Relaxed structures: BaPt2As2

Films of BaPt2As2 with (100) faces were cut to different thicknesses. Each has the bulk's composition, and bare surfaces. Indices refer to the conventional cell of the ordered crystal (I4/mmm). The in-plane lattice was held at the bulk's, and all atoms relaxed.

The (100) surface of BaPt2As2 (I4/mmm), 4.5 Å film, relaxed in r2SCAN:
20
Lattice="20.4049 0 0 0 4.5397 0 0 0 15.233" pbc="T T F"
As 1.35 2.27 6.348
Ba 7.969 2.27 6.285
Ba 12.436 2.27 6.285
As 19.055 2.27 6.348
Pt 0 0 6.359
As 4.61 0 6.511
As 15.795 0 6.511
Pt 10.202 0 6.731
Pt 3.758 2.27 7.023
Pt 16.647 2.27 7.023
Pt 6.444 0 8.21
Pt 13.961 0 8.21
Pt 0 2.27 8.503
As 5.592 2.27 8.722
As 14.813 2.27 8.722
Ba 2.234 0 8.948
As 8.853 0 8.885
As 11.552 0 8.885
Ba 18.171 0 8.948
Pt 10.202 2.27 8.874

The (100) surface of BaPt2As2 (I4/mmm), 4.5 Å film, relaxed in PBEsol:
20
Lattice="20.4249 0 0 0 4.4656 0 0 0 15.233" pbc="T T F"
Ba 8.065 2.233 6.286
Ba 12.36 2.233 6.286
Pt 0 0 6.373
As 1.344 2.233 6.394
As 19.081 2.233 6.394
As 4.56 0 6.57
As 15.864 0 6.57
Pt 10.212 0 6.689
Pt 3.692 2.233 7.179
Pt 16.733 2.233 7.179
Pt 6.521 0 8.054
Pt 13.904 0 8.054
Pt 0 2.233 8.544
As 5.652 2.233 8.663
As 14.773 2.233 8.663
As 8.869 0 8.839
As 11.556 0 8.839
Ba 2.147 0 8.947
Ba 18.278 0 8.947
Pt 10.212 2.233 8.86

The (100) surface of BaPt2As2 (I4/mmm), 6.7 Å film, relaxed in r2SCAN:
30
Lattice="20.4049 0 0 0 4.5397 0 0 0 17.466" pbc="T T F"
As 4.933 0 6.346
As 15.472 0 6.346
Ba 7.739 2.27 6.353
Ba 12.666 2.27 6.353
As 1.385 2.27 6.529
As 19.02 2.27 6.529
Pt 0 0 6.618
Pt 3.959 2.27 6.654
Pt 16.446 2.27 6.654
Pt 10.202 0 6.877
Ba 2.474 0 8.733
Pt 6.084 0 8.733
As 8.602 0 8.733
As 11.803 0 8.733
Pt 14.321 0 8.733
Ba 17.931 0 8.733
Pt 0 2.27 8.733
As 5.241 2.27 8.733
Pt 10.202 2.27 8.733
As 15.164 2.27 8.733
Pt 10.202 0 10.589
Pt 0 0 10.848
Pt 3.959 2.27 10.812
Pt 16.446 2.27 10.812
As 1.385 2.27 10.937
As 19.02 2.27 10.937
As 4.933 0 11.12
As 15.472 0 11.12
Ba 7.739 2.27 11.113
Ba 12.666 2.27 11.113

The (100) surface of BaPt2As2 (I4/mmm), 6.7 Å film, relaxed in PBEsol:
30
Lattice="20.4249 0 0 0 4.4656 0 0 0 17.466" pbc="T T F"
As 4.96 0 6.357
As 15.465 0 6.357
Ba 7.728 2.233 6.405
Ba 12.697 2.233 6.405
As 1.408 2.233 6.556
Pt 3.938 2.233 6.64
Pt 16.487 2.233 6.64
As 19.016 2.233 6.556
Pt 0 0 6.734
Pt 10.212 0 6.89
Ba 2.518 0 8.733
Pt 6.115 0 8.733
As 8.61 0 8.733
As 11.815 0 8.733
Pt 14.309 0 8.733
Ba 17.907 0 8.733
Pt 0 2.233 8.733
As 5.206 2.233 8.733
Pt 10.212 2.233 8.733
As 15.219 2.233 8.733
Pt 10.212 0 10.576
Pt 0 0 10.732
Pt 3.938 2.233 10.827
Pt 16.487 2.233 10.827
As 1.408 2.233 10.91
As 19.016 2.233 10.91
As 4.96 0 11.109
As 15.465 0 11.109
Ba 7.728 2.233 11.061
Ba 12.697 2.233 11.061

The (100) surface of BaPt2As2 (I4/mmm), 8.9 Å film, relaxed in r2SCAN:
40
Lattice="20.4049 0 0 0 4.5397 0 0 0 19.6991" pbc="T T F"
Pt 0 0 6.297
As 5.088 0 6.334
As 15.317 0 6.334
Ba 7.793 2.27 6.395
Ba 12.612 2.27 6.395
As 1.264 2.27 6.531
As 19.141 2.27 6.531
Pt 4.145 2.27 6.56
Pt 16.26 2.27 6.56
Pt 10.202 0 6.821
Ba 2.504 0 8.572
Ba 17.901 0 8.572
Pt 6.186 0 8.702
Pt 14.219 0 8.702
As 5.242 2.27 8.723
As 15.163 2.27 8.723
As 8.731 0 8.84
As 11.674 0 8.84
Pt 0 2.27 8.793
Pt 10.202 2.27 8.841
Pt 0 0 10.858
Pt 10.202 0 10.906
As 1.471 2.27 10.859
As 18.934 2.27 10.859
As 4.961 0 10.976
As 15.444 0 10.976
Pt 4.016 2.27 10.997
Pt 16.389 2.27 10.997
Ba 7.698 2.27 11.127
Ba 12.706 2.27 11.127
Pt 0 2.27 12.878
Pt 6.057 0 13.139
Pt 14.348 0 13.139
As 8.938 0 13.168
As 11.467 0 13.168
Ba 2.41 0 13.304
Ba 17.995 0 13.304
As 5.115 2.27 13.365
Pt 10.202 2.27 13.402
As 15.29 2.27 13.365

The (100) surface of BaPt2As2 (I4/mmm), 8.9 Å film, relaxed in PBEsol:
40
Lattice="20.4249 0 0 0 4.4656 0 0 0 19.6991" pbc="T T F"
As 4.991 0 6.347
As 15.434 0 6.347
Ba 7.793 2.233 6.426
Ba 12.632 2.233 6.426
As 1.387 2.233 6.557
Pt 3.925 2.233 6.609
Pt 16.5 2.233 6.609
As 19.038 2.233 6.557
Pt 0 0 6.723
Pt 10.212 0 6.858
Pt 6.215 0 8.627
Pt 14.21 0 8.627
Ba 2.557 0 8.715
Ba 17.868 0 8.715
As 5.181 2.233 8.717
As 15.244 2.233 8.717
As 8.724 0 8.839
As 11.701 0 8.839
Pt 0 2.233 8.76
Pt 10.212 2.233 8.92
Pt 0 0 10.779
Pt 10.212 0 10.939
As 1.488 2.233 10.86
As 18.937 2.233 10.86
As 5.032 0 10.982
As 15.393 0 10.982
Ba 7.655 2.233 10.984
Ba 12.77 2.233 10.984
Pt 3.998 2.233 11.072
Pt 16.427 2.233 11.072
Pt 0 2.233 12.841
Pt 10.212 2.233 12.976
Pt 6.287 0 13.09
As 8.826 0 13.142
As 11.599 0 13.142
Pt 14.138 0 13.09
Ba 2.419 0 13.273
Ba 18.006 0 13.273
As 5.221 2.233 13.352
As 15.204 2.233 13.352
